Relaxed structures from a DFT study of SiI2 adsorbed on Si-terminated tetragonal MoSi2(112)

They can include metastable forms and reference structures, such as a clean host or a free molecule. Learned potentials proposed many of the starting structures, and made any amorphous part.

A slab (I2Mo24Si61), relaxed in rev-vdW-DF2 with the first 48 atoms held:
87
Lattice="12.8556 0 0 -3.222 9.6417 0 0 0 25" pbc="T T F"
Si 3.178 3.18 6
Si 9.606 3.18 6
Si -0.039 6.394 6
Si 6.389 6.394 6
Si 3.172 9.608 6
Si 9.6 9.608 6
Si 5.609 2.397 6.673
Si 12.036 2.397 6.673
Si 2.392 5.611 6.673
Si 8.82 5.611 6.673
Si -0.825 8.825 6.673
Si 5.603 8.825 6.673
Mo 1.581 1.583 7.321
Mo 8.009 1.583 7.321
Mo 4.793 4.797 7.321
Mo 11.22 4.797 7.321
Mo 1.576 8.011 7.321
Mo 8.004 8.011 7.321
Si 3.982 0.769 7.968
Si 10.41 0.769 7.968
Si 0.765 3.983 7.968
Si 7.193 3.983 7.968
Si 3.977 7.197 7.968
Si 10.404 7.197 7.968
Si 3.196 3.199 8.641
Si 9.624 3.199 8.641
Si -0.02 6.413 8.641
Si 6.407 6.413 8.641
Si 3.191 9.627 8.641
Si 9.619 9.627 8.641
Mo 5.597 2.385 9.289
Mo 12.024 2.385 9.289
Mo 2.38 5.599 9.289
Mo 8.808 5.599 9.289
Mo -0.836 8.813 9.289
Mo 5.591 8.813 9.289
Si 1.57 1.571 9.937
Si 7.997 1.571 9.937
Si 4.781 4.785 9.937
Si 11.209 4.785 9.937
Si 1.564 7.999 9.937
Si 7.992 7.999 9.937
Si 4 0.787 10.609
Si 10.428 0.787 10.609
Si 0.784 4.001 10.609
Si 7.212 4.001 10.609
Si 3.995 7.215 10.609
Si 10.423 7.215 10.609
Mo 3.19 3.184 11.26
Mo 9.614 3.185 11.262
Mo -0.029 6.412 11.266
Mo 6.399 6.4 11.263
Mo 3.184 9.618 11.276
Mo 9.613 9.614 11.265
Si 12.041 2.401 11.849
Si 8.816 5.614 11.847
Si 5.589 2.414 11.852
Si 2.392 5.619 11.855
Si -0.816 8.833 11.899
Si 5.6 8.826 11.854
Si 1.595 1.559 12.743
Si 8.055 1.571 12.672
Si 4.811 4.777 12.727
Si 11.229 4.774 12.73
Si 1.57 8.003 12.738
Si 8.013 7.991 12.725
Mo 4.042 0.834 13.22
Mo 10.454 0.81 13.177
Mo 0.808 4.022 13.163
Mo 7.253 4.035 13.174
Mo 4.02 7.229 13.17
Mo 10.426 7.222 13.154
Si 3.219 3.15 13.848
Si 9.656 3.144 13.863
Si 0.019 6.338 13.851
Si 6.429 6.345 13.863
Si 3.208 9.512 13.893
Si 9.648 9.575 13.858
Si 6.027 2.199 14.282
Si -0.579 2.297 14.331
Si 2.658 5.475 14.346
Si 9.072 5.503 14.327
Si 5.883 8.683 14.326
Si -0.702 8.556 14.465
Si 3.64 0.454 15.713
I 2.215 1.908 17.163
I 2.206 9.138 17.206

A slab (I2Mo24Si61), relaxed in rev-vdW-DF2 with the first 48 atoms held:
87
Lattice="12.8556 0 0 -3.222 9.6417 0 0 0 25" pbc="T T F"
Si 3.178 3.18 6
Si 9.606 3.18 6
Si -0.039 6.394 6
Si 6.389 6.394 6
Si 3.172 9.608 6
Si 9.6 9.608 6
Si 5.609 2.397 6.673
Si 12.036 2.397 6.673
Si 2.392 5.611 6.673
Si 8.82 5.611 6.673
Si -0.825 8.825 6.673
Si 5.603 8.825 6.673
Mo 1.581 1.583 7.321
Mo 8.009 1.583 7.321
Mo 4.793 4.797 7.321
Mo 11.22 4.797 7.321
Mo 1.576 8.011 7.321
Mo 8.004 8.011 7.321
Si 3.982 0.769 7.968
Si 10.41 0.769 7.968
Si 0.765 3.983 7.968
Si 7.193 3.983 7.968
Si 3.977 7.197 7.968
Si 10.404 7.197 7.968
Si 3.196 3.199 8.641
Si 9.624 3.199 8.641
Si -0.02 6.413 8.641
Si 6.407 6.413 8.641
Si 3.191 9.627 8.641
Si 9.619 9.627 8.641
Mo 5.597 2.385 9.289
Mo 12.024 2.385 9.289
Mo 2.38 5.599 9.289
Mo 8.808 5.599 9.289
Mo -0.836 8.813 9.289
Mo 5.591 8.813 9.289
Si 1.57 1.571 9.937
Si 7.997 1.571 9.937
Si 4.781 4.785 9.937
Si 11.209 4.785 9.937
Si 1.564 7.999 9.937
Si 7.992 7.999 9.937
Si 4 0.787 10.609
Si 10.428 0.787 10.609
Si 0.784 4.001 10.609
Si 7.212 4.001 10.609
Si 3.995 7.215 10.609
Si 10.423 7.215 10.609
Mo 3.193 3.177 11.262
Mo 9.62 3.187 11.259
Mo -0.029 6.41 11.267
Mo 6.4 6.401 11.266
Mo 3.178 9.62 11.273
Mo 9.604 9.616 11.262
Si 12.035 2.405 11.85
Si 8.823 5.62 11.844
Si -0.845 8.848 11.822
Si 5.601 8.825 11.85
Si 5.603 2.394 11.934
Si 2.397 5.611 11.853
Si 8.044 1.594 12.648
Si 1.579 1.571 12.74
Si 4.816 4.773 12.724
Si 11.223 4.778 12.735
Si 1.604 7.991 12.713
Si 8.009 7.99 12.738
Mo 4.005 0.807 13.219
Mo 10.442 0.81 13.173
Mo 0.806 4.023 13.161
Mo 7.253 4.016 13.165
Mo -2.418 7.237 13.176
Mo 4.026 7.235 13.171
Si 9.648 3.139 13.866
Si 3.198 3.156 13.85
Si 0.023 6.322 13.867
Si 6.427 6.331 13.874
Si 3.206 9.562 13.86
Si 9.637 9.585 13.863
Si -0.556 8.622 14.25
Si -0.601 2.306 14.333
Si 2.65 5.494 14.341
Si 9.027 5.504 14.302
Si 5.861 8.688 14.32
Si 6.092 2.247 14.565
Si 4.384 1.156 15.718
I 1.987 8.848 17.118
I 2.713 2.331 17.193

A slab (I2Mo24Si61), relaxed in rev-vdW-DF2 with the first 48 atoms held:
87
Lattice="12.8556 0 0 -3.222 9.6417 0 0 0 25" pbc="T T F"
Si 3.178 3.18 6
Si 9.606 3.18 6
Si -0.039 6.394 6
Si 6.389 6.394 6
Si 3.172 9.608 6
Si 9.6 9.608 6
Si 5.609 2.397 6.673
Si 12.036 2.397 6.673
Si 2.392 5.611 6.673
Si 8.82 5.611 6.673
Si -0.825 8.825 6.673
Si 5.603 8.825 6.673
Mo 1.581 1.583 7.321
Mo 8.009 1.583 7.321
Mo 4.793 4.797 7.321
Mo 11.22 4.797 7.321
Mo 1.576 8.011 7.321
Mo 8.004 8.011 7.321
Si 3.982 0.769 7.968
Si 10.41 0.769 7.968
Si 0.765 3.983 7.968
Si 7.193 3.983 7.968
Si 3.977 7.197 7.968
Si 10.404 7.197 7.968
Si 3.196 3.199 8.641
Si 9.624 3.199 8.641
Si -0.02 6.413 8.641
Si 6.407 6.413 8.641
Si 3.191 9.627 8.641
Si 9.619 9.627 8.641
Mo 5.597 2.385 9.289
Mo 12.024 2.385 9.289
Mo 2.38 5.599 9.289
Mo 8.808 5.599 9.289
Mo -0.836 8.813 9.289
Mo 5.591 8.813 9.289
Si 1.57 1.571 9.937
Si 7.997 1.571 9.937
Si 4.781 4.785 9.937
Si 11.209 4.785 9.937
Si 1.564 7.999 9.937
Si 7.992 7.999 9.937
Si 4 0.787 10.609
Si 10.428 0.787 10.609
Si 0.784 4.001 10.609
Si 7.212 4.001 10.609
Si 3.995 7.215 10.609
Si 10.423 7.215 10.609
Mo 3.188 3.193 11.266
Mo 9.609 3.192 11.261
Mo -0.017 6.402 11.275
Mo 6.391 6.406 11.267
Mo 3.187 9.611 11.258
Mo 9.626 9.631 11.31
Si 5.612 2.399 11.845
Si 12.049 2.391 11.85
Si 2.388 5.608 11.852
Si 8.818 5.61 11.851
Si -0.838 8.835 11.905
Si 5.603 8.822 11.852
Si 1.606 1.596 12.695
Si 7.999 1.578 12.723
Si 4.792 4.786 12.708
Si 11.187 4.799 12.705
Si 1.604 8.004 12.673
Si 7.977 8 12.723
Mo 4.04 0.798 13.143
Mo 10.431 7.221 13.144
Mo 10.443 0.812 13.162
Mo 0.8 4.02 13.166
Mo 7.225 4.025 13.182
Mo 4.009 7.235 13.179
Si 3.179 3.129 13.887
Si 9.552 3.224 13.86
Si -0.042 6.328 13.862
Si 6.367 6.423 13.871
Si 3.178 9.619 13.856
Si 9.514 9.579 13.895
Si 5.642 2.437 14.321
Si 11.884 2.655 14.309
Si 2.587 5.511 14.33
Si 8.764 5.814 14.333
Si 5.596 8.956 14.344
Si -0.449 8.614 14.41
Si -1.99 9.593 15.864
I 1.904 2.033 17.122
I 9.461 8.307 17.481

A slab (I2Mo24Si61), relaxed in rev-vdW-DF2 with the first 48 atoms held:
87
Lattice="12.8556 0 0 -3.222 9.6417 0 0 0 25" pbc="T T F"
Si 3.178 3.18 6
Si 9.606 3.18 6
Si -0.039 6.394 6
Si 6.389 6.394 6
Si 3.172 9.608 6
Si 9.6 9.608 6
Si 5.609 2.397 6.673
Si 12.036 2.397 6.673
Si 2.392 5.611 6.673
Si 8.82 5.611 6.673
Si -0.825 8.825 6.673
Si 5.603 8.825 6.673
Mo 1.581 1.583 7.321
Mo 8.009 1.583 7.321
Mo 4.793 4.797 7.321
Mo 11.22 4.797 7.321
Mo 1.576 8.011 7.321
Mo 8.004 8.011 7.321
Si 3.982 0.769 7.968
Si 10.41 0.769 7.968
Si 0.765 3.983 7.968
Si 7.193 3.983 7.968
Si 3.977 7.197 7.968
Si 10.404 7.197 7.968
Si 3.196 3.199 8.641
Si 9.624 3.199 8.641
Si -0.02 6.413 8.641
Si 6.407 6.413 8.641
Si 3.191 9.627 8.641
Si 9.619 9.627 8.641
Mo 5.597 2.385 9.289
Mo 12.024 2.385 9.289
Mo 2.38 5.599 9.289
Mo 8.808 5.599 9.289
Mo -0.836 8.813 9.289
Mo 5.591 8.813 9.289
Si 1.57 1.571 9.937
Si 7.997 1.571 9.937
Si 4.781 4.785 9.937
Si 11.209 4.785 9.937
Si 1.564 7.999 9.937
Si 7.992 7.999 9.937
Si 4 0.787 10.609
Si 10.428 0.787 10.609
Si 0.784 4.001 10.609
Si 7.212 4.001 10.609
Si 3.995 7.215 10.609
Si 10.423 7.215 10.609
Mo 3.185 3.197 11.253
Mo 9.613 3.19 11.266
Mo -0.027 6.409 11.272
Mo 6.401 6.406 11.271
Mo 3.187 9.604 11.298
Mo 9.615 9.613 11.257
Si 12.038 2.405 11.844
Si 5.628 2.389 11.855
Si 2.384 5.624 11.851
Si 8.819 5.611 11.853
Si -0.827 8.829 11.854
Si 5.592 8.843 11.862
Si 1.57 1.563 12.718
Si 4.78 4.798 12.7
Si 11.23 4.785 12.725
Si 1.584 8.022 12.73
Si 8.034 8.009 12.68
Si 8.034 1.573 12.772
Mo 10.468 0.799 13.15
Mo 4.001 0.825 13.158
Mo 0.8 4.02 13.164
Mo 7.23 4.019 13.173
Mo -2.414 7.235 13.175
Mo 4.019 7.221 13.212
Si 3.159 3.166 13.822
Si 6.369 0.112 13.892
Si 9.651 3.13 13.865
Si 6.424 6.327 13.855
Si 0.019 6.381 13.868
Si 9.637 9.584 13.862
Si -0.642 2.321 14.313
Si 9.06 5.486 14.332
Si -0.664 8.773 14.346
Si 5.543 2.583 14.352
Si 2.585 5.485 14.446
Si 5.991 8.616 14.383
Si 3.404 8.066 15.567
I 2.551 5.221 16.994
I 5.795 8.739 16.997

A slab (I2Mo24Si61), relaxed in rev-vdW-DF2 with the first 48 atoms held:
87
Lattice="12.8556 0 0 -3.222 9.6417 0 0 0 25" pbc="T T F"
Si 3.178 3.18 6
Si 9.606 3.18 6
Si -0.039 6.394 6
Si 6.389 6.394 6
Si 3.172 9.608 6
Si 9.6 9.608 6
Si 5.609 2.397 6.673
Si 12.036 2.397 6.673
Si 2.392 5.611 6.673
Si 8.82 5.611 6.673
Si -0.825 8.825 6.673
Si 5.603 8.825 6.673
Mo 1.581 1.583 7.321
Mo 8.009 1.583 7.321
Mo 4.793 4.797 7.321
Mo 11.22 4.797 7.321
Mo 1.576 8.011 7.321
Mo 8.004 8.011 7.321
Si 3.982 0.769 7.968
Si 10.41 0.769 7.968
Si 0.765 3.983 7.968
Si 7.193 3.983 7.968
Si 3.977 7.197 7.968
Si 10.404 7.197 7.968
Si 3.196 3.199 8.641
Si 9.624 3.199 8.641
Si -0.02 6.413 8.641
Si 6.407 6.413 8.641
Si 3.191 9.627 8.641
Si 9.619 9.627 8.641
Mo 5.597 2.385 9.289
Mo 12.024 2.385 9.289
Mo 2.38 5.599 9.289
Mo 8.808 5.599 9.289
Mo -0.836 8.813 9.289
Mo 5.591 8.813 9.289
Si 1.57 1.571 9.937
Si 7.997 1.571 9.937
Si 4.781 4.785 9.937
Si 11.209 4.785 9.937
Si 1.564 7.999 9.937
Si 7.992 7.999 9.937
Si 4 0.787 10.609
Si 10.428 0.787 10.609
Si 0.784 4.001 10.609
Si 7.212 4.001 10.609
Si 3.995 7.215 10.609
Si 10.423 7.215 10.609
Mo 3.185 3.187 11.216
Mo 9.617 3.189 11.26
Mo -0.023 6.405 11.269
Mo 6.404 6.41 11.254
Mo 3.179 9.621 11.266
Mo 9.615 9.621 11.265
Si -0.814 8.825 11.848
Si 5.609 8.834 11.848
Si 5.624 2.388 11.874
Si 12.021 2.424 11.852
Si 2.392 5.616 11.875
Si 8.828 5.614 11.851
Si 1.562 1.54 12.68
Si 4.791 4.789 12.664
Si 8 8.014 12.733
Si 7.992 1.592 12.796
Si 11.218 4.794 12.768
Si 1.604 7.99 12.761
Mo 7.211 4.027 13.148
Mo 4.027 0.827 13.185
Mo 10.451 0.811 13.169
Mo 0.827 4.028 13.183
Mo -2.413 7.237 13.166
Mo 4.024 7.21 13.154
Si 3.1 3.093 13.733
Si 9.617 3.189 13.859
Si 0.01 6.361 13.877
Si 6.396 6.412 13.87
Si 3.172 9.625 13.877
Si 9.625 9.561 13.881
Si -0.575 2.287 14.315
Si 8.815 5.683 14.318
Si -0.607 8.736 14.311
Si 5.625 8.873 14.31
Si 5.466 2.75 14.526
Si 2.786 5.439 14.54
Si 4.179 4.14 16.075
I 5.681 5.642 17.428
I 2.735 2.695 17.511
